Relaxed point defects in Mn3Al5 (P4/mmm)

Each is one defect in a periodic cell, named by the atoms that it adds and removes. Nearby atoms may have rearranged, and its site needn't be the most stable one. Unless it was free, the lattice is the bulk crystal's, which may come from another functional.

One Mn vacancy (Al90Mn53, net moment 3.3 μB), relaxed in r2SCAN:
143
Lattice="0 8.3396 0 8.3396 0 0 0 0 -29.4948" pbc="T T T"
Al 1.373 1.373 -27.795
Al 6.967 1.373 -27.795
Al 4.17 4.17 -27.756
Al 1.373 6.967 -27.795
Al 6.967 6.967 -27.795
Al 4.17 1.397 -27.743
Al 1.397 4.17 -27.743
Al 6.942 4.17 -27.743
Al 4.17 6.942 -27.743
Al 0 0 -25.694
Al 2.78 0 -25.667
Al 5.56 0 -25.667
Al 0 2.78 -25.667
Al 2.775 2.775 -25.678
Al 5.565 2.775 -25.678
Al 0 5.56 -25.667
Al 2.775 5.565 -25.678
Al 5.565 5.565 -25.678
Mn 1.388 1.388 -23.931
Mn 4.17 1.393 -23.927
Mn 6.951 1.388 -23.931
Mn 1.393 4.17 -23.927
Mn 4.17 4.17 -23.936
Mn 6.947 4.17 -23.927
Mn 4.17 6.947 -23.927
Mn 1.388 6.951 -23.931
Mn 6.951 6.951 -23.931
Al 0 0 -22.133
Al 2.78 0 -22.133
Al 5.56 0 -22.133
Al 0 2.78 -22.133
Al 2.78 2.78 -22.134
Al 5.56 2.78 -22.134
Al 0 5.56 -22.133
Al 2.78 5.56 -22.134
Al 5.56 5.56 -22.134
Mn 1.39 1.39 -20.337
Mn 4.17 1.391 -20.338
Mn 6.95 1.39 -20.337
Mn 1.391 4.17 -20.338
Mn 4.17 4.17 -20.332
Mn 6.948 4.17 -20.338
Mn 1.39 6.95 -20.337
Mn 4.17 6.948 -20.338
Mn 6.95 6.95 -20.337
Al 0 0 -18.594
Al 2.78 0 -18.595
Al 5.559 0 -18.595
Al 0 2.78 -18.595
Al 2.779 2.779 -18.593
Al 5.56 2.779 -18.593
Al 0 5.559 -18.595
Al 2.779 5.56 -18.593
Al 5.56 5.56 -18.593
Al 1.39 1.39 -16.503
Al 4.17 1.39 -16.503
Al 6.95 1.39 -16.503
Al 1.39 4.17 -16.503
Al 4.17 4.17 -16.503
Al 6.95 4.17 -16.503
Al 1.39 6.95 -16.503
Al 4.17 6.95 -16.503
Al 6.95 6.95 -16.503
Mn 0 0 -14.747
Mn 2.78 0 -14.747
Mn 5.56 0 -14.747
Mn 0 2.78 -14.747
Mn 2.78 2.78 -14.747
Mn 5.56 2.78 -14.747
Mn 0 5.56 -14.747
Mn 2.78 5.56 -14.747
Mn 5.56 5.56 -14.747
Al 1.39 1.39 -12.992
Al 4.17 1.39 -12.992
Al 6.95 1.39 -12.992
Al 1.39 4.17 -12.992
Al 4.17 4.17 -12.992
Al 6.95 4.17 -12.992
Al 1.39 6.95 -12.992
Al 4.17 6.95 -12.992
Al 6.95 6.95 -12.992
Al 0 0 -10.901
Al 2.78 0 -10.9
Al 5.559 0 -10.9
Al 0 2.78 -10.9
Al 2.779 2.779 -10.901
Al 5.56 2.779 -10.901
Al 0 5.559 -10.9
Al 2.779 5.56 -10.901
Al 5.56 5.56 -10.901
Mn 1.39 1.39 -9.158
Mn 4.17 1.391 -9.156
Mn 6.95 1.39 -9.158
Mn 1.391 4.17 -9.156
Mn 4.17 4.17 -9.163
Mn 6.948 4.17 -9.156
Mn 1.39 6.95 -9.158
Mn 4.17 6.948 -9.156
Mn 6.95 6.95 -9.158
Al 0 0 -7.362
Al 2.78 0 -7.361
Al 5.56 0 -7.361
Al 0 2.78 -7.361
Al 2.78 2.78 -7.361
Al 5.56 2.78 -7.361
Al 0 5.56 -7.361
Al 2.78 5.56 -7.361
Al 5.56 5.56 -7.361
Mn 1.388 1.388 -5.564
Mn 4.17 1.393 -5.567
Mn 6.951 1.388 -5.564
Mn 1.393 4.17 -5.567
Mn 4.17 4.17 -5.559
Mn 6.947 4.17 -5.567
Mn 4.17 6.947 -5.567
Mn 1.388 6.951 -5.564
Mn 6.951 6.951 -5.564
Al 0 0 -3.801
Al 2.78 0 -3.828
Al 5.56 0 -3.828
Al 0 2.78 -3.828
Al 2.775 2.775 -3.817
Al 5.565 2.775 -3.817
Al 0 5.56 -3.828
Al 2.775 5.565 -3.817
Al 5.565 5.565 -3.817
Al 4.17 1.397 -1.752
Al 1.397 4.17 -1.752
Al 6.942 4.17 -1.752
Al 4.17 6.942 -1.752
Al 1.373 1.373 -1.7
Al 6.967 1.373 -1.7
Al 4.17 4.17 -1.739
Al 1.373 6.967 -1.7
Al 6.967 6.967 -1.7
Mn 2.81 0 0
Mn 5.53 0 0
Mn 0 2.81 0
Mn 2.774 2.774 0
Mn 5.566 2.774 0
Mn 0 5.53 0
Mn 2.774 5.566 0
Mn 5.566 5.566 0

One Al vacancy (Al89Mn54, net moment 0.2 μB), relaxed in r2SCAN:
143
Lattice="0 8.3396 0 8.3396 0 0 0 0 -29.4948" pbc="T T T"
Mn 0.002 0.002 -29.473
Mn 2.777 0.002 -29.473
Mn 5.56 0.005 -29.48
Mn 0.002 2.777 -29.473
Mn 2.777 2.777 -29.473
Mn 5.56 2.775 -29.48
Mn 0.005 5.56 -29.48
Mn 2.775 5.56 -29.48
Mn 5.56 5.56 -29.476
Al 4.151 1.39 -27.722
Al 6.968 1.39 -27.722
Al 1.39 4.151 -27.722
Al 4.167 4.167 -27.735
Al 6.953 4.167 -27.735
Al 1.39 6.968 -27.722
Al 4.167 6.953 -27.735
Al 6.953 6.953 -27.735
Al 0.008 0.008 -25.693
Al 2.772 0.008 -25.693
Al 0.008 2.772 -25.693
Al 2.772 2.772 -25.693
Al 5.56 2.782 -25.657
Al 2.782 5.56 -25.657
Al 5.56 5.56 -25.661
Al 8.338 5.56 -25.657
Al 5.56 8.338 -25.657
Mn 1.39 1.39 -23.952
Mn 4.17 1.39 -23.923
Mn 6.949 1.39 -23.923
Mn 1.39 4.17 -23.923
Mn 4.164 4.164 -23.934
Mn 6.955 4.164 -23.934
Mn 1.39 6.949 -23.923
Mn 4.164 6.955 -23.934
Mn 6.955 6.955 -23.934
Al 5.56 5.56 -22.156
Al 0.003 0.003 -22.146
Al 2.776 0.003 -22.146
Al 0.003 2.776 -22.146
Al 2.776 2.776 -22.146
Al 5.56 2.781 -22.145
Al 2.781 5.56 -22.145
Al 8.338 5.56 -22.145
Al 5.56 8.338 -22.145
Mn 1.39 1.39 -20.351
Mn 4.17 1.39 -20.355
Mn 6.95 1.39 -20.355
Mn 1.39 4.17 -20.355
Mn 4.172 4.172 -20.355
Mn 6.948 4.172 -20.355
Mn 1.39 6.95 -20.355
Mn 4.172 6.948 -20.355
Mn 6.948 6.948 -20.355
Al 0 0 -18.612
Al 2.78 0 -18.612
Al 5.56 0 -18.612
Al 0 2.78 -18.612
Al 2.78 2.78 -18.612
Al 5.56 2.779 -18.612
Al 0 5.56 -18.612
Al 2.779 5.56 -18.612
Al 5.56 5.56 -18.61
Al 1.39 1.39 -16.522
Al 4.169 1.39 -16.522
Al 6.95 1.39 -16.522
Al 1.39 4.169 -16.522
Al 4.17 4.17 -16.521
Al 6.949 4.17 -16.521
Al 4.17 6.949 -16.521
Al 6.949 6.949 -16.521
Al 1.39 6.95 -16.522
Mn 0 0 -14.764
Mn 2.78 0 -14.764
Mn 5.56 0 -14.765
Mn 0 2.78 -14.764
Mn 2.78 2.78 -14.764
Mn 5.56 2.78 -14.765
Mn 0 5.56 -14.765
Mn 2.78 5.56 -14.765
Mn 5.56 5.56 -14.761
Al 1.39 1.39 -13.003
Al 4.17 1.39 -13.003
Al 6.949 1.39 -13.003
Al 1.39 4.17 -13.003
Al 4.169 4.169 -13.002
Al 6.95 4.169 -13.002
Al 1.39 6.949 -13.003
Al 4.169 6.95 -13.002
Al 6.95 6.95 -13.002
Al -0.001 -0.001 -10.91
Al 2.781 -0.001 -10.91
Al 5.56 0 -10.909
Al -0.001 2.781 -10.91
Al 2.781 2.781 -10.91
Al 5.56 2.78 -10.909
Al 0 5.56 -10.909
Al 2.78 5.56 -10.909
Al 5.56 5.56 -10.91
Mn 1.39 1.39 -9.17
Mn 4.17 1.39 -9.165
Mn 6.95 1.39 -9.165
Mn 1.39 4.17 -9.165
Mn 4.17 4.17 -9.165
Mn 6.949 4.17 -9.165
Mn 1.39 6.95 -9.165
Mn 4.17 6.949 -9.165
Mn 6.949 6.949 -9.165
Al 0.001 0.001 -7.37
Al 2.779 0.001 -7.37
Al 5.56 -0.001 -7.369
Al 0.001 2.779 -7.37
Al 2.779 2.779 -7.37
Al 5.56 2.78 -7.369
Al -0.001 5.56 -7.369
Al 2.78 5.56 -7.369
Al 5.56 5.56 -7.368
Mn 1.39 1.39 -5.571
Mn 4.169 1.39 -5.578
Mn 6.951 1.39 -5.578
Mn 1.39 4.169 -5.578
Mn 4.169 4.169 -5.576
Mn 6.95 4.169 -5.576
Mn 1.39 6.951 -5.578
Mn 4.169 6.95 -5.576
Mn 6.95 6.95 -5.576
Al 0.001 0.001 -3.83
Al 2.779 0.001 -3.83
Al 5.56 0.001 -3.832
Al 0.001 2.779 -3.83
Al 2.779 2.779 -3.83
Al 5.56 2.779 -3.832
Al 0.001 5.56 -3.832
Al 2.779 5.56 -3.832
Al 5.56 5.56 -3.829
Al 1.39 1.39 -1.721
Al 4.17 1.39 -1.741
Al 6.949 1.39 -1.741
Al 1.39 4.17 -1.741
Al 4.171 4.171 -1.737
Al 6.949 4.171 -1.737
Al 1.39 6.949 -1.741
Al 4.171 6.949 -1.737
Al 6.949 6.949 -1.737
